Relaxed surfaces of Mn3Sb (Pm-3m)

Miller indices refer to the conventional cell with roughly a = 3.8 Å. A slab's termination, or an adsorbate's site, needn't be the most stable one. Unless it was free, the lattice is the bulk crystal's, which may come from another functional.

A (111) slab with O added as an adsorbate (12 Mn, 1 O and 4 Sb atoms, net moment 11.7 μB), relaxed in RPBE with the first 8 atoms held:
17
Lattice="5.5282 0 0 2.7641 4.8853 0 0 0 21.1173" pbc="T T F"
Sb 5.528 3.377 5.532
Mn 1.363 0.912 5.95
Mn 4.166 0.912 5.95
Mn 2.764 3.484 6.028
Mn 5.528 1.804 8.081
Mn 4.175 4.151 8.145
Mn 6.881 4.151 8.145
Sb 2.764 1.734 8.24
Sb 5.528 0.204 10.358
Mn 2.764 0.169 10.53
Mn 4.157 2.682 10.489
Mn 6.899 2.682 10.489
Mn 1.39 1.065 12.765
Mn 4.138 1.065 12.765
Mn 2.764 3.503 12.809
Sb 5.528 3.474 12.95
O 5.527 0.245 13.83

A (111) slab with O added as an adsorbate (12 Mn, 1 O and 4 Sb atoms, net moment 11.3 μB), relaxed in RPBE with the first 8 atoms held:
17
Lattice="5.5282 0 0 2.7641 4.8853 0 0 0 21.1173" pbc="T T F"
Sb 5.528 3.377 5.532
Mn 1.363 0.912 5.95
Mn 4.166 0.912 5.95
Mn 2.764 3.484 6.028
Mn 5.528 1.804 8.081
Mn 4.175 4.151 8.145
Mn 6.881 4.151 8.145
Sb 2.764 1.734 8.24
Sb 5.528 0.198 10.425
Mn 4.178 2.675 10.437
Mn 6.879 2.675 10.437
Mn 2.764 0.166 10.538
Mn 1.403 1.022 12.732
Mn 4.126 1.022 12.732
Mn 2.764 3.361 12.733
Sb 5.528 3.443 12.904
O 2.764 1.787 13.825

A (111) slab with CO added as an adsorbate (1 C, 12 Mn, 1 O and 4 Sb atoms, net moment 11.2 μB), relaxed in RPBE with the first 8 atoms held:
18
Lattice="5.5282 0 0 2.7641 4.8853 0 0 0 21.1173" pbc="T T F"
Sb 5.528 3.377 5.532
Mn 1.363 0.912 5.95
Mn 4.166 0.912 5.95
Mn 2.764 3.484 6.028
Mn 5.528 1.804 8.081
Mn 4.175 4.151 8.145
Mn 6.881 4.151 8.145
Sb 2.764 1.734 8.24
Sb 5.528 0.2 10.377
Mn 2.764 0.168 10.532
Mn 4.158 2.663 10.491
Mn 6.899 2.663 10.491
Mn 1.339 1.086 12.687
Mn 4.19 1.086 12.687
Mn 2.764 3.475 12.705
Sb 5.528 3.511 12.917
C 5.528 0.115 14.05
O 5.528 0.223 15.245

A (111) slab with CO added as an adsorbate (1 C, 12 Mn, 1 O and 4 Sb atoms, net moment 9.1 μB), relaxed in RPBE with the first 8 atoms held:
18
Lattice="5.5282 0 0 2.7641 4.8853 0 0 0 21.1173" pbc="T T F"
Sb 5.528 3.377 5.532
Mn 1.363 0.912 5.95
Mn 4.166 0.912 5.95
Mn 2.764 3.484 6.028
Mn 5.528 1.804 8.081
Mn 4.175 4.151 8.145
Mn 6.881 4.151 8.145
Sb 2.764 1.734 8.24
Sb 5.509 0.203 10.417
Mn 2.751 0.165 10.529
Mn 4.154 2.655 10.475
Mn 6.872 2.671 10.45
Mn 4.127 1.037 12.615
Mn 1.441 1.019 12.733
Mn 2.782 3.348 12.67
Sb 5.542 3.438 12.89
C 3.986 1.102 14.433
O 3.89 1.141 15.601

A (111) slab (12 Mn and 4 Sb atoms, net moment 11.2 μB), relaxed in RPBE with the first 8 atoms held:
16
Lattice="5.5282 0 0 2.7641 4.8853 0 0 0 21.1173" pbc="T T F"
Sb 5.528 3.377 5.532
Mn 1.363 0.912 5.95
Mn 4.166 0.912 5.95
Mn 2.764 3.484 6.028
Mn 5.528 1.804 8.081
Mn 4.175 4.151 8.145
Mn 6.881 4.151 8.145
Sb 2.764 1.734 8.24
Sb 5.53 0.219 10.377
Mn 2.766 0.145 10.536
Mn 4.174 2.684 10.472
Mn 6.884 2.685 10.472
Mn 2.766 3.35 12.589
Mn 1.403 1.037 12.67
Mn 4.127 1.037 12.668
Sb 5.53 3.456 13.084

A (111) slab with H added as an adsorbate (1 H, 12 Mn and 4 Sb atoms, net moment 11 μB), relaxed in RPBE with the first 8 atoms held:
17
Lattice="5.5282 0 0 2.7641 4.8853 0 0 0 21.1173" pbc="T T F"
Sb 5.528 3.377 5.532
Mn 1.363 0.912 5.95
Mn 4.166 0.912 5.95
Mn 2.764 3.484 6.028
Mn 5.528 1.804 8.081
Mn 4.175 4.151 8.145
Mn 6.881 4.151 8.145
Sb 2.764 1.734 8.24
Sb 5.528 0.212 10.355
Mn 2.764 0.185 10.545
Mn 4.17 2.684 10.491
Mn 6.886 2.684 10.491
Mn 1.363 1.034 12.696
Mn 4.166 1.034 12.696
Mn 2.764 3.394 12.666
Sb 5.528 3.463 12.992
H 5.528 0.214 13.588

A (111) slab with H added as an adsorbate (1 H, 12 Mn and 4 Sb atoms, net moment 11.2 μB), relaxed in RPBE with the first 8 atoms held:
17
Lattice="5.5282 0 0 2.7641 4.8853 0 0 0 21.1173" pbc="T T F"
Sb 5.528 3.377 5.532
Mn 1.363 0.912 5.95
Mn 4.166 0.912 5.95
Mn 2.764 3.484 6.028
Mn 5.528 1.804 8.081
Mn 4.175 4.151 8.145
Mn 6.881 4.151 8.145
Sb 2.764 1.734 8.24
Sb 5.528 0.214 10.414
Mn 2.764 0.137 10.525
Mn 4.174 2.673 10.451
Mn 6.883 2.673 10.451
Mn 2.764 3.409 12.635
Mn 1.427 1.022 12.719
Mn 4.101 1.022 12.719
Sb 5.528 3.429 12.986
H 2.764 1.804 13.639

A (111) slab with OH added as an adsorbate (1 H, 12 Mn, 1 O and 4 Sb atoms, net moment 11.7 μB), relaxed in RPBE with the first 8 atoms held:
18
Lattice="5.5282 0 0 2.7641 4.8853 0 0 0 21.1173" pbc="T T F"
Sb 5.528 3.377 5.532
Mn 1.363 0.912 5.95
Mn 4.166 0.912 5.95
Mn 2.764 3.484 6.028
Mn 5.528 1.804 8.081
Mn 4.175 4.151 8.145
Mn 6.881 4.151 8.145
Sb 2.764 1.734 8.24
Sb 5.528 0.22 10.39
Mn 2.764 0.19 10.53
Mn 4.162 2.685 10.461
Mn 6.894 2.685 10.461
Mn 1.409 1.083 12.731
Mn 4.119 1.083 12.731
Mn 2.764 3.422 12.686
Sb 5.528 3.474 12.899
O 5.528 0.167 14.033
H 5.528 0.107 15.001

A (111) slab with OH added as an adsorbate (1 H, 12 Mn, 1 O and 4 Sb atoms, net moment 11.3 μB), relaxed in RPBE with the first 8 atoms held:
18
Lattice="5.5282 0 0 2.7641 4.8853 0 0 0 21.1173" pbc="T T F"
Sb 5.528 3.377 5.532
Mn 1.363 0.912 5.95
Mn 4.166 0.912 5.95
Mn 2.764 3.484 6.028
Mn 5.528 1.804 8.081
Mn 4.175 4.151 8.145
Mn 6.881 4.151 8.145
Sb 2.764 1.734 8.24
Sb 5.528 0.21 10.401
Mn 2.764 0.158 10.517
Mn 4.163 2.664 10.453
Mn 6.893 2.664 10.453
Mn 2.764 3.425 12.716
Mn 1.387 1.02 12.754
Mn 4.14 1.02 12.754
Sb 5.528 3.452 12.87
O 2.764 1.844 14.127
H 2.764 1.886 15.096
